Relaxed structures from a DFT study of one Rh atom on free-standing graphene with a four-atom hole (one C and its three neighbours)

They can include metastable forms and reference structures, such as a clean host or a free molecule. Learned potentials proposed many of the starting structures, and made any amorphous part.

A slab (C68Rh, net moment 3 μB), relaxed in r2SCAN+rVV10:
69
Lattice="14.7285 0 0 -7.3642 12.7552 0 0 0 14" pbc="T T F"
C 7.35 0.011 6.123
C 9.857 0.006 6.118
C 2.06 1.207 6.11
C 12.623 1.271 6.106
C 4.789 1.4 6.108
C 7.352 1.427 6.105
C 9.909 1.409 6.101
C 3.483 2.027 6.106
C 11.224 2.046 6.098
C -0.884 2.107 6.109
C 0.85 2.09 6.112
C 6.076 2.12 6.102
C 8.626 2.124 6.097
C -1.174 3.522 6.113
C 1.15 3.505 6.117
C 3.593 3.473 6.105
C 6.103 3.54 6.094
C 8.602 3.547 6.092
C 11.112 3.486 6.099
C -2.415 4.222 6.11
C 2.393 4.212 6.115
C 4.86 4.228 6.099
C 9.845 4.237 6.095
C -0.008 4.3 6.121
C 7.355 4.263 6.091
C -2.452 5.665 6.119
C -0.007 5.692 6.131
C 2.432 5.654 6.124
C 4.897 5.678 6.1
C 7.358 5.701 6.09
C 9.813 5.683 6.1
C -3.686 6.392 6.113
C -1.239 6.392 6.133
C 1.224 6.388 6.136
C 3.67 6.384 6.116
C 6.138 6.435 6.093
C 8.577 6.434 6.095
C -3.699 7.824 6.121
C -1.238 7.805 6.142
C 1.222 7.804 6.147
C 3.687 7.817 6.124
C 6.16 7.901 6.096
C 8.56 7.906 6.1
C -2.463 8.511 6.135
C 2.448 8.511 6.147
C -4.93 8.578 6.113
C 4.919 8.558 6.109
C 7.369 8.724 6.097
C -2.452 9.928 6.137
C -4.914 10.002 6.118
C 4.911 9.992 6.11
C 7.397 10.322 6.108
C -3.658 10.623 6.127
C -1.234 10.645 6.142
C 3.646 10.624 6.134
C -5.995 10.965 6.113
C 6.016 10.961 6.131
C -3.769 12.023 6.122
C 3.733 12.039 6.119
C -1.266 12.059 6.13
C 1.235 12.065 6.133
C -5.145 12.469 6.115
C 5.12 12.513 6.127
C -2.535 12.746 6.12
C -0.006 8.516 6.151
C -0.008 9.937 6.151
C 2.428 9.922 6.156
C 1.216 10.644 6.152
Rh 4.964 11.383 7.91

A slab (C68Rh, net moment 2 μB), relaxed in r2SCAN+rVV10:
69
Lattice="14.7285 0 0 -7.3642 12.7552 0 0 0 14" pbc="T T F"
C 4.906 0.033 7.018
C 2.467 0.125 7.019
Rh 0.434 0.26 7.004
C 12.437 1.149 6.987
C 7.414 1.414 6.997
C 9.876 1.355 6.984
C 2.603 1.504 7.022
C 4.984 1.45 7.016
C -1.091 1.901 6.998
C 11.15 1.973 6.983
C 1.342 2.077 7.016
C 6.205 2.148 7.004
C 8.65 2.105 6.986
C 3.802 2.195 7.02
C -1.172 3.363 7.002
C 11.106 3.431 6.985
C 1.257 3.481 7.015
C 8.636 3.533 6.982
C 3.747 3.592 7.012
C 6.19 3.573 6.995
C 12.319 4.141 6.996
C 0.012 4.164 7.011
C 2.482 4.234 7.013
C 9.865 4.213 6.982
C 4.962 4.301 7
C 7.409 4.277 6.983
C -2.461 5.603 7.001
C -0.023 5.593 7.012
C 2.451 5.65 7.006
C 4.932 5.715 6.991
C 7.376 5.712 6.979
C 9.818 5.667 6.984
C -1.255 6.326 7.011
C 1.197 6.325 7.01
C 3.674 6.382 6.995
C 6.148 6.439 6.981
C 8.581 6.437 6.98
C 11.033 6.37 6.995
C 1.169 7.745 7.006
C -3.744 7.822 7.002
C -1.283 7.762 7.013
C 3.642 7.795 6.989
C 6.112 7.875 6.978
C 8.525 7.904 6.984
C -2.514 8.507 7.012
C -0.063 8.468 7.011
C 2.387 8.454 6.995
C 4.863 8.537 6.98
C 9.745 8.598 6.996
C 7.284 8.67 6.98
C -2.532 9.941 7.016
C -0.073 9.896 7.01
C 2.357 9.865 6.99
C 4.809 9.951 6.979
C -5.037 10.058 7.003
C 7.212 10.195 6.985
C -1.289 10.63 7.015
C 1.149 10.596 6.999
C 3.549 10.553 6.981
C -3.754 10.684 7.014
C -6.264 10.861 6.997
C 5.868 10.89 6.98
C 3.658 11.946 6.982
C 1.208 12.013 6.995
C -3.725 12.105 7.019
C -1.247 12.053 7.013
C 4.998 12.395 6.982
C -0.001 12.747 7.003
C 2.459 12.698 6.986

A slab (C68Rh, net moment 2 μB), relaxed in r2SCAN+rVV10:
69
Lattice="14.7285 0 0 -7.3642 12.7552 0 0 0 14" pbc="T T F"
C 4.79 0.008 7.013
C 7.364 0.007 7.015
C 9.937 0.007 7.014
C 2.141 1.403 7.02
C 4.781 1.411 7.021
C 7.365 1.41 7.021
C 9.945 1.412 7.02
C 12.586 1.401 7.02
C 3.497 2.103 7.022
C 6.08 2.096 7.022
C 8.648 2.096 7.022
C 11.229 2.103 7.022
C -0.872 2.22 7.023
C 0.869 2.219 7.024
C 3.599 3.516 7.022
C 6.105 3.502 7.02
C 8.622 3.501 7.019
C 11.128 3.516 7.022
C -1.153 3.605 7.025
C 1.151 3.606 7.026
C 4.861 4.203 7.018
C 7.364 4.191 7.015
C 9.865 4.203 7.017
C -2.404 4.267 7.021
C 2.402 4.266 7.022
C -0.001 4.396 7.026
C 4.88 5.618 7.008
C 7.364 5.599 7.003
C 9.846 5.618 7.007
C -2.437 5.694 7.015
C 2.434 5.695 7.016
C -0.001 5.772 7.02
C 6.12 6.298 6.998
C 8.606 6.298 6.997
C -3.676 6.374 7.006
C 3.674 6.373 7.007
C -1.238 6.453 7.014
C 1.236 6.452 7.014
C 6.126 7.705 6.985
C 8.599 7.705 6.984
C -3.698 7.8 6.997
C 3.696 7.799 6.998
C -1.244 7.862 7.006
C 1.241 7.861 7.006
C 7.363 8.356 6.976
C -2.487 8.547 7
C 2.484 8.547 7.001
C 4.937 8.48 6.988
C 9.788 8.481 6.988
C -0.001 8.566 7.005
C 7.363 9.74 6.974
C -4.983 9.92 6.988
C 4.977 9.917 6.989
C -2.512 9.969 7
C 0 9.976 7.003
C 2.508 9.97 7
C 6.236 10.545 6.984
C 8.488 10.547 6.984
C -3.766 10.655 6.998
C -1.261 10.67 7.004
C 1.258 10.67 7.004
C 3.763 10.654 6.999
C -3.865 12.079 7.007
C -1.282 12.077 7.01
C 1.281 12.076 7.011
C 3.865 12.079 7.007
Rh 7.354 12.24 7.002
C -5.174 12.741 7.01
C 5.171 12.74 7.011

A slab (C68Rh, net moment 3 μB), relaxed in r2SCAN+rVV10:
69
Lattice="14.7285 0 0 -7.3642 12.7552 0 0 0 14" pbc="T T F"
C 9.811 0.027 6.986
C 12.25 0.118 6.979
Rh 14.285 0.247 6.979
C 2.293 1.162 6.989
C 4.846 1.354 6.998
C 7.305 1.41 7.001
C 9.736 1.444 6.997
C 12.117 1.496 6.991
C 1.084 1.905 6.981
C 3.574 1.978 6.99
C 6.071 2.102 7
C 8.514 2.142 7.003
C 13.377 2.071 6.991
C 10.918 2.188 7
C 1.163 3.364 6.98
C 3.614 3.433 6.983
C -1.266 3.473 6.997
C 6.085 3.529 6.998
C 8.53 3.567 7.011
C 10.972 3.585 7.012
C 2.401 4.14 6.978
C -0.023 4.161 6.989
C 4.854 4.211 6.988
C 12.236 4.228 7.01
C 7.31 4.271 7.007
C 9.756 4.293 7.018
C -2.462 5.643 7.017
C 0.009 5.589 6.992
C 2.45 5.599 6.975
C 4.9 5.663 6.983
C 7.341 5.705 7.007
C 9.786 5.706 7.023
C -1.21 6.321 7.008
C 1.242 6.322 6.982
C 3.684 6.365 6.974
C 6.135 6.428 6.993
C 8.569 6.429 7.018
C 11.042 6.374 7.026
C -1.184 7.741 7.011
C -3.657 7.788 7.028
C 1.271 7.758 6.983
C 3.73 7.816 6.972
C 6.189 7.892 6.988
C 8.604 7.864 7.016
C -4.877 8.525 7.025
C -2.402 8.451 7.023
C 0.048 8.465 6.997
C 2.5 8.502 6.974
C 4.969 8.589 6.975
C 7.428 8.654 6.999
C -4.828 9.942 7.02
C -2.373 9.862 7.021
C 0.059 9.893 6.998
C 2.518 9.935 6.976
C 5.022 10.049 6.973
C 7.495 10.172 6.994
C -3.569 10.552 7.021
C -1.165 10.593 7.009
C 1.275 10.626 6.986
C 3.74 10.678 6.972
C 6.247 10.847 6.98
C -5.899 10.852 7.004
C -3.669 11.949 7.009
C -1.218 12.011 7.005
C 1.236 12.048 6.989
C 3.714 12.098 6.977
C -4.992 12.421 6.998
C -2.467 12.699 7.005
C -0.009 12.743 6.998
